Relaxed point defects in AgBSe2 (I-42d)

Each is one defect in a periodic cell, named by the atoms that it adds and removes. Nearby atoms may have rearranged, and its site needn't be the most stable one. Unless it was free, the lattice is the bulk crystal's, which may come from another functional.

Be in place of one B atom (Ag12B11BeSe24, charge -1), relaxed in r2SCAN:
48
Lattice="-2.8941 -8.6824 4.5647 -8.6824 2.8941 4.5647 -8.6824 -2.8941 -4.5647" pbc="T T T"
Ag -8.713 -2.989 -4.424
Ag -8.611 -5.582 -2.322
B -11.67 -2.805 -2.321
Se -10.064 -7.686 -1.251
Se -10.183 -1.872 -1.311
Se -4.235 -1.921 -1.263
Se -12.997 -3.856 -1.082
Se -7.069 -3.876 -1.099
Ag -11.596 -5.968 0.028
B -14.457 -2.882 -0.006
Be -8.744 -2.927 -0.02
Ag -11.491 -0.039 -0.043
Ag -5.786 -0.313 0.055
Se -9.664 -10.161 1.138
Se -13.578 -7.244 1.135
Se -3.925 -4.364 1.124
Se -15.485 -4.325 1.128
Se -13.417 -1.462 1.11
Se -7.775 -7.273 1.166
Se -9.77 -4.485 1.163
Se -2.015 -1.448 1.182
Se -7.781 -1.389 1.255
Ag -5.732 -8.512 2.248
Ag -5.741 -2.759 2.214
Ag -11.53 -8.581 2.252
B -14.496 -5.753 2.276
B -8.78 -5.835 2.321
B -2.908 -5.761 2.284
Ag -11.417 -2.772 2.27
B -14.402 -0.047 2.252
B -8.646 0.08 2.354
Se -12.979 -4.803 3.342
Se -7.215 -4.815 3.287
Se -7.189 1.076 3.443
Se -15.889 -6.764 3.474
Se -4.289 -6.746 3.522
Se -10.089 -6.845 3.593
Se -10.047 -0.95 3.563
B -17.391 -5.817 4.544
B -5.85 -5.792 4.521
B -11.606 -5.822 4.56
Ag -14.491 -3.047 4.558
Ag -8.637 -3.042 4.572
B -11.591 -0.017 4.563
Se -6.893 -7.26 5.577
Se -10.647 -4.344 5.704
Se -12.598 -7.212 5.754
Ag -8.626 -5.693 6.791

N in place of one Se atom (Ag12B12NSe23, charge -1), loosely relaxed in r2SCAN:
48
Lattice="-2.8941 -8.6824 4.5647 -8.6824 2.8941 4.5647 -8.6824 -2.8941 -4.5647" pbc="T T T"
B -5.915 -2.478 -2.578
B -11.589 -2.873 -2.281
Ag -8.707 -5.833 -2.058
Se -7.274 -3.648 -1.242
Se -10.094 -1.802 -1.245
Se -4.312 -1.817 -1.185
Se -10.132 -7.926 -1.119
Se -12.977 -3.856 -1.029
Ag -11.508 -5.984 0.001
B -14.488 -2.857 0.01
B -8.717 -2.832 -0.041
B -2.923 -2.849 0.011
Ag -5.866 -0.045 -0.007
Ag -11.595 -0.16 0.075
Ag -11.294 -11.351 0.327
B -8.772 -9.104 0.276
N -9.255 -10.112 1.146
Se -7.772 -7.25 1.076
Se -3.944 -4.375 1.097
Se -9.688 -4.326 1.095
Se -13.511 -7.284 1.176
Se -15.508 -4.345 1.162
Se -13.606 -1.395 1.191
Se -7.738 -1.429 1.218
Se -1.905 -1.444 1.194
Ag -11.235 -8.91 1.939
Ag -5.802 -8.569 2.24
Ag -11.546 -2.771 2.205
B -14.51 -5.818 2.289
B -8.67 -5.802 2.254
B -2.951 -5.815 2.279
Ag -5.711 -2.808 2.295
B -8.718 0.07 2.318
Se -10.165 -6.807 3.342
Se -13.037 -4.797 3.352
Se -7.207 -4.817 3.38
Se -15.882 -6.874 3.508
Se -4.31 -6.847 3.517
Se -10.134 -0.945 3.494
Se -7.27 1.051 3.472
Ag -14.609 -2.824 4.388
B -11.617 -5.822 4.495
B -5.809 -5.824 4.577
Ag -8.664 -2.954 4.567
Se -10.643 -4.361 5.638
Se -6.832 -7.266 5.694
Se -12.598 -7.233 5.68
Ag -8.714 -5.732 6.822

N in place of one Se atom (Ag12B12NSe23, charge +1), loosely relaxed in r2SCAN:
48
Lattice="-2.8941 -8.6824 4.5647 -8.6824 2.8941 4.5647 -8.6824 -2.8941 -4.5647" pbc="T T T"
Ag -8.522 -2.631 -4.033
B -11.55 -2.906 -2.338
Ag -8.558 -5.994 -1.936
Se -7.267 -3.572 -1.432
Se -10.04 -1.776 -1.369
Se -4.288 -1.806 -1.167
Se -12.988 -3.802 -1.079
Se -10.323 -7.776 -0.899
Ag -6.064 -5.611 -0.197
B -8.677 -2.772 -0.131
Ag -5.938 -0.079 -0.06
B -2.925 -2.887 0.012
B -14.517 -2.786 -0.03
Ag -11.458 -0.295 0.17
Ag -12.083 -5.94 0.265
B -8.941 -8.847 0.44
Se -9.641 -4.391 0.858
Se -15.385 -4.374 1.063
Se -3.955 -4.444 1.068
Se -7.748 -7.275 1.174
Se -1.888 -1.562 1.25
Se -13.522 -1.462 1.229
Se -7.734 -1.435 1.204
Se -13.848 -7.48 1.559
Ag -11.331 -8.472 1.783
B -13.92 -5.519 1.825
B -14.376 0.343 1.962
B -8.656 -5.723 2.204
Ag -11.342 -2.912 2.181
Ag -5.645 -2.805 2.22
B -2.991 -5.821 2.33
B -8.695 0.09 2.312
Se -7.215 -4.739 3.35
Se -10.11 -6.716 3.351
Se -13.023 -4.698 3.41
Se -10.144 -0.943 3.442
Se -4.347 -6.845 3.549
Se -7.329 1.113 3.519
Se -16.284 -7.144 3.997
B -5.919 -5.872 4.501
B -11.552 -5.761 4.496
Ag -8.747 -2.904 4.578
N -17.631 -7.332 5.493
Se -6.878 -7.334 5.624
Se -12.552 -7.223 5.612
Se -10.616 -4.344 5.743
Ag -14.368 -5.755 6.779
Ag -8.686 -5.84 6.785

P in place of one Se atom (Ag12B12PSe23, charge +1, atomic moments summing to 1.4 μB), loosely relaxed in r2SCAN:
48
Lattice="-2.8941 -8.6824 4.5647 -8.6824 2.8941 4.5647 -8.6824 -2.8941 -4.5647" pbc="T T T"
B -11.571 -2.866 -2.268
B -5.816 -2.784 -2.29
Ag -8.663 -5.705 -2.209
Se -10.094 -7.771 -1.232
Se -12.996 -3.841 -1.069
Se -7.214 -3.814 -1.063
Se -10.101 -1.858 -1.141
Se -4.343 -1.84 -1.139
Ag -11.498 -5.891 -0.055
B -14.483 -2.869 0.018
B -8.683 -2.858 0.046
B -2.896 -2.874 0.012
Ag -11.583 -0.044 0.028
Ag -5.816 0.008 0.051
Ag -11.463 -11.419 0.225
P -9.608 -10.125 1.142
Se -13.491 -7.256 1.101
Se -7.737 -7.25 1.078
Se -9.691 -4.34 1.15
Se -3.907 -4.323 1.149
Se -15.483 -4.327 1.159
Se -13.53 -1.404 1.167
Se -7.704 -1.422 1.222
Se -1.906 -1.423 1.153
Ag -11.468 -8.828 2.029
Ag -5.826 -8.635 2.235
B -14.477 -5.807 2.249
B -8.702 -5.817 2.262
Ag -11.602 -2.859 2.27
B -8.714 0.043 2.313
Ag -5.757 -2.849 2.367
Se -15.909 -6.837 3.417
Se -10.175 -6.842 3.363
Se -4.33 -6.826 3.411
Se -7.233 -4.855 3.386
Se -13.031 -4.82 3.374
Se -10.151 -0.967 3.449
Se -7.282 1.04 3.485
B -11.595 -5.825 4.52
B -5.792 -5.832 4.542
Ag -14.457 -2.929 4.54
Ag -8.622 -2.904 4.505
B -17.38 -5.903 4.568
Se -10.601 -4.348 5.606
Se -12.595 -7.224 5.707
Se -6.784 -7.231 5.728
Ag -8.746 -5.787 6.791
B -11.581 -2.924 6.795

P in place of one Se atom (Ag12B12PSe23, charge +3), loosely relaxed in r2SCAN:
48
Lattice="-2.8941 -8.6824 4.5647 -8.6824 2.8941 4.5647 -8.6824 -2.8941 -4.5647" pbc="T T T"
Ag -8.672 -2.869 -4.45
B -11.51 -2.871 -2.337
Se -9.966 -1.843 -1.335
Se -4.374 -1.85 -1.188
Se -10.336 -7.433 -1.131
Se -7.206 -3.891 -1.1
Se -12.93 -3.826 -1.113
B -14.463 -2.878 -0.041
B -8.691 -2.879 -0.024
B -2.945 -2.89 -0.041
Ag -11.464 -0.209 0.084
Ag -5.849 -0.08 0.095
Ag -12.028 -5.911 0.239
B -9.16 -8.405 0.259
P -9.54 -10.448 0.891
Se -3.985 -4.38 1.033
Se -15.269 -4.45 1.071
Se -9.707 -4.352 1.057
Se -1.919 -1.492 1.129
Se -7.852 -7.149 1.217
Se -13.481 -1.482 1.16
Se -7.751 -1.453 1.196
Se -13.569 -7.551 1.52
B -13.78 -5.6 1.792
Ag -10.92 -8.689 1.948
Ag -17.226 -2.926 2.227
Ag -11.473 -2.837 2.198
Ag -5.687 -2.77 2.21
B -2.982 -5.707 2.288
B -14.476 -0.033 2.29
B -8.731 0.036 2.319
B -8.67 -5.626 2.36
Se -4.358 -6.793 3.42
Se -12.939 -4.747 3.402
Se -7.168 -4.655 3.423
Se -7.246 1.004 3.42
Se -10.059 -6.709 3.513
Se -10.142 -0.98 3.46
Se -16.576 -6.947 4.055
B -5.813 -5.806 4.519
Ag -14.596 -3.057 4.493
B -11.527 -5.746 4.573
Ag -8.716 -2.857 4.688
Se -6.807 -7.259 5.644
Se -12.584 -7.216 5.672
Se -10.62 -4.299 5.786
Ag -8.624 -5.788 6.713
Ag -14.524 -5.733 6.675

P in place of one Se atom (Ag12B12PSe23, atomic moments summing to 0.7 μB), relaxed in r2SCAN:
48
Lattice="-2.8941 -8.6824 4.5647 -8.6824 2.8941 4.5647 -8.6824 -2.8941 -4.5647" pbc="T T T"
B -11.578 -2.856 -2.259
B -5.828 -2.769 -2.295
Ag -8.653 -5.701 -2.225
Se -10.092 -7.765 -1.239
Se -4.321 -1.852 -1.158
Se -12.994 -3.841 -1.057
Se -7.222 -3.8 -1.068
Se -10.128 -1.857 -1.124
Ag -11.535 -5.921 -0.042
B -14.491 -2.862 0.025
B -8.703 -2.877 0.032
B -2.901 -2.859 0.014
Ag -5.824 -0.052 0.052
Ag -11.613 -0.049 0.075
Ag -11.443 -11.427 0.192
P -9.617 -10.123 1.137
Se -13.499 -7.274 1.125
Se -7.742 -7.245 1.071
Se -9.712 -4.351 1.134
Se -15.489 -4.344 1.141
Se -3.905 -4.327 1.131
Se -13.545 -1.427 1.208
Se -7.728 -1.445 1.234
Se -1.909 -1.407 1.16
Ag -11.447 -8.821 2.075
B -8.71 -5.823 2.247
B -14.483 -5.804 2.256
Ag -11.541 -2.82 2.291
Ag -5.727 -2.831 2.336
B -8.701 0.049 2.321
Se -15.897 -6.819 3.436
Se -10.152 -6.834 3.39
Se -4.344 -6.813 3.405
Se -13.015 -4.822 3.352
Se -7.228 -4.846 3.358
Se -10.121 -0.948 3.491
Se -7.252 1.047 3.458
B -11.599 -5.831 4.512
B -5.797 -5.826 4.531
Ag -8.636 -2.957 4.53
Ag -14.453 -2.935 4.51
B -17.392 -5.9 4.571
Se -10.631 -4.346 5.621
Se -12.577 -7.236 5.699
Se -6.793 -7.239 5.703
Ag -14.494 -5.741 6.764
Ag -8.713 -5.74 6.78
B -11.599 -2.901 6.81

P in place of one Se atom (Ag12B12PSe23, charge +2, atomic moments summing to 0.7 μB), loosely relaxed in r2SCAN:
48
Lattice="-2.8941 -8.6824 4.5647 -8.6824 2.8941 4.5647 -8.6824 -2.8941 -4.5647" pbc="T T T"
Ag -8.668 -2.869 -4.469
B -11.505 -2.859 -2.342
Se -9.961 -1.844 -1.339
Se -4.357 -1.871 -1.198
Se -10.335 -7.442 -1.117
Se -7.21 -3.902 -1.107
Se -12.92 -3.822 -1.117
B -14.463 -2.877 -0.056
B -8.688 -2.883 -0.039
Ag -5.853 -0.089 0.032
Ag -11.475 -0.239 0.081
Ag -12.036 -5.92 0.244
B -9.149 -8.404 0.273
P -9.546 -10.451 0.904
Se -15.279 -4.457 1.04
Se -3.97 -4.384 1.019
Se -9.72 -4.344 1.049
Se -1.909 -1.486 1.13
Se -13.491 -1.491 1.161
Se -7.737 -1.464 1.182
Se -7.852 -7.169 1.262
Se -13.59 -7.54 1.532
B -13.796 -5.589 1.803
Ag -10.905 -8.688 1.987
Ag -17.222 -2.955 2.222
Ag -11.469 -2.821 2.222
Ag -5.661 -2.78 2.215
B -2.977 -5.701 2.284
B -8.68 -5.619 2.345
B -14.482 -0.028 2.287
B -8.714 0.032 2.286
Se -4.365 -6.76 3.429
Se -12.968 -4.733 3.41
Se -7.178 -4.655 3.428
Se -7.235 1.006 3.39
Se -10.072 -6.669 3.514
Se -10.126 -0.961 3.454
Se -16.561 -6.936 4.073
B -5.829 -5.8 4.527
Ag -14.612 -3.057 4.546
B -11.615 0.007 4.528
B -11.554 -5.735 4.573
Ag -8.748 -2.87 4.675
Se -6.812 -7.275 5.629
Se -12.592 -7.22 5.654
Se -10.625 -4.309 5.805
Ag -8.591 -5.778 6.714
Ag -14.489 -5.735 6.717

Zn in place of one B atom (Ag12B11Se24Zn, charge -1), loosely relaxed in r2SCAN:
48
Lattice="-2.8941 -8.6824 4.5647 -8.6824 2.8941 4.5647 -8.6824 -2.8941 -4.5647" pbc="T T T"
Ag -8.792 -2.905 -4.332
Ag -8.566 -5.426 -2.383
B -11.722 -2.71 -2.354
Se -10.239 -1.683 -1.459
Se -10.037 -7.732 -1.346
Se -4.21 -1.861 -1.242
Se -6.93 -3.909 -1.075
Se -12.944 -3.759 -1.014
Ag -11.6 -6.091 -0.071
Zn -8.823 -2.901 0
B -2.923 -2.863 0.034
B -14.416 -2.826 0.057
Ag -5.872 -0.437 0.126
Se -13.651 -7.232 1.004
Se -9.624 -10.183 1.144
Se -7.814 -7.277 1.079
Se -3.938 -4.378 1.107
Se -15.491 -4.292 1.146
Se -9.937 -4.606 1.245
Se -13.316 -1.464 1.181
Se -2.064 -1.419 1.258
Se -7.731 -1.4 1.545
Ag -11.526 -8.468 2.047
B -14.525 -5.779 2.241
B -8.835 -5.924 2.325
Ag -5.559 -2.749 2.342
B -14.32 -0.043 2.264
Ag -11.344 -2.762 2.463
B -8.603 0.144 2.485
Se -7.246 -4.86 3.181
Se -12.981 -4.901 3.313
Se -15.925 -6.803 3.403
Se -4.311 -6.782 3.457
Se -10.09 -6.964 3.621
Se -7.177 1.172 3.58
Se -10.02 -0.882 3.689
B -5.903 -5.822 4.435
Ag -14.406 -8.642 4.55
B -17.404 -5.858 4.501
Ag -8.548 -3.067 4.534
B -11.6 -5.899 4.554
Ag -14.418 -3.148 4.559
Se -6.962 -7.271 5.474
Se -10.652 -4.347 5.605
Se -12.564 -7.238 5.803
Ag -8.684 -5.734 6.728
Ag -14.451 -5.611 6.698
B -11.59 -2.899 6.807

As in place of one Se atom (Ag12AsB12Se23, charge +1, atomic moments summing to 1.4 μB), relaxed in r2SCAN:
48
Lattice="-2.8941 -8.6824 4.5647 -8.6824 2.8941 4.5647 -8.6824 -2.8941 -4.5647" pbc="T T T"
Ag -8.648 -2.851 -4.46
Ag -8.618 -5.663 -2.275
B -11.582 -2.861 -2.279
B -5.809 -2.865 -2.237
Se -10.083 -7.711 -1.275
Se -10.1 -1.884 -1.151
Se -4.327 -1.879 -1.165
Se -12.985 -3.843 -1.064
Se -7.204 -3.862 -1.012
Ag -11.523 -5.905 -0.05
B -14.482 -2.878 0.008
B -8.695 -2.883 0.05
B -2.893 -2.892 0.006
Ag -11.595 -0.063 0.029
Ag -5.801 -0.068 0.045
As -9.69 -10.13 1.134
Se -13.502 -7.236 1.113
Se -7.75 -7.248 1.111
Se -15.489 -4.338 1.126
Se -3.915 -4.336 1.125
Se -9.715 -4.351 1.15
Se -13.529 -1.43 1.177
Se -7.719 -1.442 1.215
Se -1.925 -1.436 1.158
Ag -11.535 -8.719 2.157
Ag -5.809 -8.614 2.249
B -14.476 -5.779 2.247
B -8.708 -5.794 2.275
Ag -11.575 -2.836 2.279
Ag -5.719 -2.814 2.323
B -8.705 0.036 2.303
Se -15.891 -6.791 3.446
Se -10.138 -6.823 3.423
Se -4.32 -6.787 3.428
Se -13.015 -4.803 3.365
Se -7.213 -4.827 3.361
Se -7.237 1.035 3.424
Se -10.121 -0.97 3.469
B -17.379 -5.82 4.517
B -11.594 -5.821 4.53
B -5.798 -5.811 4.547
Ag -8.646 -2.956 4.526
Ag -14.466 -2.988 4.59
Se -10.614 -4.352 5.639
Se -12.599 -7.231 5.702
Se -6.794 -7.234 5.702
Ag -8.685 -5.724 6.801
B -11.577 -2.9 6.797

As in place of one Se atom (Ag12AsB12Se23, atomic moments summing to 0.7 μB), relaxed in r2SCAN:
48
Lattice="-2.8941 -8.6824 4.5647 -8.6824 2.8941 4.5647 -8.6824 -2.8941 -4.5647" pbc="T T T"
Ag -8.629 -2.857 -4.465
Ag -8.614 -5.667 -2.278
B -11.583 -2.856 -2.27
B -5.813 -2.842 -2.256
Se -10.082 -7.706 -1.268
Se -4.317 -1.883 -1.162
Se -12.998 -3.846 -1.076
Se -10.128 -1.88 -1.129
Se -7.201 -3.851 -1.03
Ag -11.536 -5.903 -0.036
B -14.483 -2.873 0.012
B -8.698 -2.893 0.024
B -2.903 -2.879 0.013
Ag -5.808 -0.077 0.036
Ag -11.616 -0.044 0.05
As -9.691 -10.124 1.134
Se -13.503 -7.252 1.118
Se -7.747 -7.237 1.099
Se -15.479 -4.341 1.127
Se -9.713 -4.346 1.141
Se -3.904 -4.344 1.122
Se -13.532 -1.446 1.196
Se -7.732 -1.449 1.21
Se -1.929 -1.424 1.16
Ag -11.517 -8.714 2.179
B -14.48 -5.788 2.251
B -8.707 -5.801 2.257
Ag -11.537 -2.814 2.298
Ag -5.727 -2.828 2.306
B -8.702 0.036 2.309
Se -13 -4.821 3.349
Se -15.89 -6.78 3.44
Se -10.129 -6.81 3.432
Se -4.341 -6.792 3.415
Se -7.222 -4.83 3.363
Se -7.23 1.033 3.419
Se -10.108 -0.957 3.498
B -17.389 -5.826 4.524
B -11.597 -5.821 4.531
B -5.798 -5.819 4.539
Ag -8.644 -2.969 4.546
Ag -14.442 -2.992 4.554
Se -12.583 -7.24 5.7
Se -6.804 -7.236 5.699
Se -10.63 -4.346 5.652
Ag -14.49 -5.741 6.787
Ag -8.685 -5.718 6.807
B -11.59 -2.89 6.819

As in place of one Se atom (Ag12AsB12Se23, charge +2, atomic moments summing to 0.8 μB), loosely relaxed in r2SCAN:
48
Lattice="-2.8941 -8.6824 4.5647 -8.6824 2.8941 4.5647 -8.6824 -2.8941 -4.5647" pbc="T T T"
Ag -8.61 -2.858 -4.49
Ag -8.67 -5.679 -2.303
B -11.556 -2.857 -2.274
B -5.82 -2.842 -2.229
Se -10.086 -7.708 -1.279
Se -4.346 -1.861 -1.158
Se -7.228 -3.869 -1.051
Se -12.971 -3.836 -1.059
Se -10.09 -1.871 -1.128
Ag -11.53 -5.912 -0.051
B -14.474 -2.854 0.022
Ag -11.577 -0.017 0.024
B -8.675 -2.884 0.063
Ag -5.793 -0.042 0.081
As -9.712 -10.109 1.143
Se -7.732 -7.266 1.096
Se -13.485 -7.228 1.121
Se -9.698 -4.359 1.146
Se -15.479 -4.325 1.13
Se -3.91 -4.308 1.137
Se -13.531 -1.378 1.147
Se -1.911 -1.418 1.119
Se -7.699 -1.441 1.223
Ag -11.528 -8.706 2.185
B -14.476 -5.769 2.248
Ag -11.592 -2.864 2.234
Ag -5.814 -8.628 2.25
B -8.696 -5.817 2.258
B -8.701 0.04 2.291
Ag -5.72 -2.838 2.382
Se -15.913 -6.806 3.407
Se -10.133 -6.828 3.418
Se -4.313 -6.793 3.409
Se -13.034 -4.785 3.38
Se -7.22 -4.844 3.384
Se -10.146 -0.967 3.425
Se -7.228 1.048 3.416
B -17.375 -5.826 4.5
B -11.598 -5.804 4.52
B -5.775 -5.814 4.55
Ag -8.62 -2.895 4.482
Ag -14.47 -2.936 4.596
B -11.578 0.012 4.551
Se -10.6 -4.317 5.586
Se -12.585 -7.208 5.708
Se -6.76 -7.23 5.711
Ag -8.704 -5.745 6.702
B -11.569 -2.899 6.778

As in place of one Se atom (Ag26AsB26Se51, charge -1), relaxed in r2SCAN:
104
Lattice="-11.5765 5.7883 0 -8.6824 -8.6824 4.5647 2.8941 -2.8941 13.694" pbc="T T T"
Se -1.89 -1.406 1.071
Se -3.866 1.457 1.163
Ag -5.803 -2.892 2.256
B -8.69 -0.015 2.282
B -2.882 -0.011 2.281
Ag -11.596 2.961 2.277
Se -7.222 -4.815 3.389
Se -15.9 -0.956 3.415
Se -10.114 -1.01 3.443
Se -4.332 -1.01 3.412
Se -12.991 0.975 3.396
Se -7.225 0.961 3.412
Ag -8.569 -8.587 4.58
B -11.562 -5.787 4.57
B -5.814 -5.823 4.599
Ag -14.521 -2.885 4.562
Ag -8.653 -2.947 4.562
Ag -2.864 -2.925 4.551
B -11.573 -0.02 4.568
B -5.779 -0.021 4.561
Ag -8.646 2.866 4.572
As -6.783 -7.233 5.717
Se -16.391 -4.364 5.714
Se -10.576 -4.363 5.735
Se -4.81 -4.315 5.675
Se -12.569 -1.456 5.709
Se -0.992 -1.454 5.732
Se -6.768 -1.445 5.71
Se -10.599 1.438 5.699
Se -4.806 1.444 5.692
Ag -8.615 -5.883 6.787
Ag -14.479 -5.777 6.84
B -17.403 -2.87 6.826
B -11.576 -2.901 6.848
B -5.786 -2.897 6.849
Ag -14.529 -0.019 6.832
Ag -8.69 -0.003 6.835
Ag -2.911 0.001 6.853
B -11.589 2.874 6.853
Se -10.141 -7.722 8.009
Se -18.792 -3.894 8.032
Se -13.016 -3.885 7.999
Se -7.262 -3.864 7.961
Se -1.465 -3.901 7.986
Se -15.909 -1.947 7.996
Se -10.142 -1.907 7.993
Se -4.354 -1.916 8.004
Se -7.234 1.89 7.996
Se -10.133 3.852 7.986
Ag -5.831 -5.819 9.025
B -8.686 -8.71 9.136
Ag -11.561 -5.793 9.119
B -14.458 -2.895 9.143
B -8.68 -2.886 9.122
B -2.903 -2.905 9.136
Ag -11.577 0.006 9.141
B -8.677 2.885 9.137
Ag -5.745 0.018 9.158
Se -3.895 -4.368 10.246
Se -7.707 -1.44 10.25
Se -7.71 -7.246 10.267
Se -15.441 -4.343 10.292
Se -9.659 -4.341 10.266
Se -13.473 -1.46 10.289
Se -1.917 -1.44 10.255
Se -9.661 1.454 10.287
Ag -5.799 -8.689 11.404
B -14.472 -5.802 11.424
B -8.684 -5.795 11.406
B -2.903 -5.798 11.407
Ag -11.578 -2.934 11.419
Ag -5.794 -2.896 11.372
Ag -0.023 -2.9 11.4
B -8.682 -0.013 11.411
B -2.896 -0.001 11.423
Se -7.23 -4.811 12.527
Se -10.143 -0.99 12.53
Se -4.343 -1.006 12.546
Se -10.136 -6.781 12.553
Se -4.348 -6.782 12.552
Se -13.034 -4.819 12.577
Se -1.461 -4.811 12.552
Se -7.251 0.945 12.565
Ag -8.663 -8.697 13.675
B -11.569 -5.795 13.711
B -5.798 -5.793 13.689
Ag -14.445 -2.875 13.712
Ag -8.645 -2.872 13.651
Ag -2.861 -2.886 13.701
B -11.566 0.004 13.69
B -5.78 -0.017 13.701
Se -6.785 -7.227 14.833
Se -16.395 -4.324 14.812
Se -10.567 -4.327 14.797
Se -4.814 -4.336 14.806
Se -12.534 -1.432 14.845
Se -12.564 -7.195 14.901
Se -6.779 -1.442 14.859
B -5.801 -8.672 15.977
Ag -8.706 -5.793 15.983
B -11.55 -2.902 15.968
Ag -14.544 -5.74 16.076
Se -7.256 -9.665 17.09
Se -10.14 -7.702 17.145

Cu in place of one B atom (Ag12B11CuSe24, charge -2), relaxed in r2SCAN:
48
Lattice="-2.8941 -8.6824 4.5647 -8.6824 2.8941 4.5647 -8.6824 -2.8941 -4.5647" pbc="T T T"
Ag -8.799 -2.867 -4.248
B -11.736 -2.689 -2.322
Ag -8.583 -5.343 -2.246
Se -10.009 -7.773 -1.373
Se -10.24 -1.707 -1.438
Se -4.195 -1.859 -1.217
Se -12.967 -3.761 -0.991
Se -6.931 -3.814 -1.004
Ag -11.568 -6.185 -0.032
Cu -8.905 -2.921 0.029
Ag -11.474 0.008 0.015
B -2.927 -2.868 0.068
B -14.433 -2.832 0.083
Ag -5.908 -0.481 0.151
Se -7.779 -7.283 1.044
Se -13.668 -7.223 0.986
Se -3.964 -4.38 1.123
Se -9.601 -10.172 1.165
Se -9.917 -4.664 1.196
Se -15.535 -4.268 1.198
Se -13.322 -1.478 1.208
Se -2.086 -1.416 1.282
Se -7.809 -1.406 1.534
Ag -11.579 -8.512 2.031
B -14.538 -5.779 2.244
Ag -11.137 -2.637 2.24
B -8.848 -5.96 2.301
Ag -5.631 -2.707 2.302
B -14.311 -0.055 2.302
B -8.571 0.163 2.497
Se -12.948 -4.909 3.247
Se -7.25 -4.905 3.163
Se -15.898 -6.841 3.414
Se -4.306 -6.787 3.456
Se -10.113 -6.993 3.59
Se -7.176 1.199 3.613
Se -10.004 -0.844 3.719
B -5.916 -5.83 4.446
Ag -14.396 -3.125 4.436
B -17.373 -5.879 4.497
B -11.603 -5.899 4.532
Ag -8.496 -3.037 4.455
Se -6.986 -7.285 5.468
Se -10.637 -4.335 5.556
Se -12.566 -7.21 5.816
Ag -8.704 -5.728 6.712
Ag -14.461 -5.622 6.707
B -11.59 -2.91 6.786

Cu in place of one B atom (Ag12B11CuSe24), loosely relaxed in r2SCAN:
48
Lattice="-2.8941 -8.6824 4.5647 -8.6824 2.8941 4.5647 -8.6824 -2.8941 -4.5647" pbc="T T T"
Ag -8.794 -2.784 -4.244
Ag -8.545 -5.503 -2.305
B -11.715 -2.756 -2.325
Se -10.039 -7.761 -1.324
Se -10.309 -1.747 -1.279
Se -4.257 -1.838 -1.117
Se -6.956 -3.921 -1.043
Se -12.996 -3.761 -1.016
Ag -11.599 -6.044 -0.14
Cu -8.76 -2.884 0.031
B -14.447 -2.797 0.067
B -2.895 -2.848 0.068
Ag -5.906 -0.176 0.113
Se -7.741 -7.28 1.038
Se -13.598 -7.239 0.979
Se -9.873 -4.628 1.136
Se -3.903 -4.364 1.148
Se -15.486 -4.304 1.139
Se -9.593 -10.152 1.184
Se -13.345 -1.442 1.236
Se -2.012 -1.427 1.299
Se -7.673 -1.349 1.472
Ag -11.66 -8.673 2.079
B -8.78 -5.936 2.242
B -14.504 -5.791 2.214
B -14.323 -0.004 2.333
Ag -11.309 -2.845 2.4
Ag -5.624 -2.802 2.412
B -8.59 0.169 2.437
Se -7.269 -4.877 3.22
Se -12.965 -4.879 3.281
Se -15.911 -6.822 3.377
Se -4.329 -6.822 3.398
Se -10.161 -6.958 3.466
Se -10.062 -0.868 3.58
Se -7.235 1.198 3.628
B -5.866 -5.83 4.426
Ag -8.567 -2.966 4.424
B -17.368 -5.852 4.494
B -11.575 -5.87 4.527
Ag -14.355 -3.106 4.525
Ag -14.461 -8.63 4.591
Se -6.914 -7.232 5.535
Se -10.595 -4.356 5.571
Se -12.545 -7.221 5.758
Ag -14.489 -5.745 6.73
Ag -8.718 -5.778 6.787
B -11.562 -2.939 6.789

Cu in place of one B atom (Ag12B11CuSe24, charge +2), loosely relaxed in r2SCAN:
48
Lattice="-2.8941 -8.6824 4.5647 -8.6824 2.8941 4.5647 -8.6824 -2.8941 -4.5647" pbc="T T T"
Ag -8.811 -2.732 -4.252
B -11.679 -2.832 -2.362
Se -10.279 -1.824 -1.283
Se -10.118 -7.705 -1.184
Se -7.021 -3.916 -1.195
Se -13.103 -3.824 -1.197
Se -4.276 -1.867 -1.151
Ag -11.679 -5.8 -0.139
B -2.874 -2.868 0.029
B -14.445 -2.834 0.024
Cu -8.709 -2.889 0.096
Ag -5.823 -0.094 0.058
Se -13.515 -7.251 1.024
Se -9.574 -10.161 1.127
Se -7.717 -7.254 1.101
Se -3.903 -4.362 1.108
Se -15.435 -4.319 1.134
Se -13.307 -1.478 1.145
Se -9.85 -4.585 1.188
Se -1.957 -1.462 1.245
Se -7.657 -1.258 1.342
Ag -11.61 -8.725 2.108
B -14.455 -5.794 2.217
Ag -5.792 -2.875 2.242
B -14.315 -0.034 2.24
B -8.751 -5.911 2.294
Ag -17.264 -2.824 2.279
Ag -11.455 -2.928 2.41
B -8.633 0.142 2.458
Se -7.293 -4.83 3.316
Se -15.914 -6.785 3.352
Se -4.355 -6.808 3.377
Se -12.994 -4.857 3.388
Se -10.16 -6.92 3.486
Se -10.093 -0.937 3.509
Se -7.27 1.157 3.641
Ag -14.428 -8.628 4.487
B -17.349 -5.819 4.506
B -5.824 -5.793 4.453
Ag -14.46 -3.007 4.522
Ag -8.629 -2.932 4.532
B -11.563 -5.836 4.593
Se -6.864 -7.197 5.566
Se -10.573 -4.358 5.677
Se -12.559 -7.25 5.75
Ag -14.472 -5.781 6.707
B -11.566 -2.914 6.817
Ag -8.693 -5.835 6.861
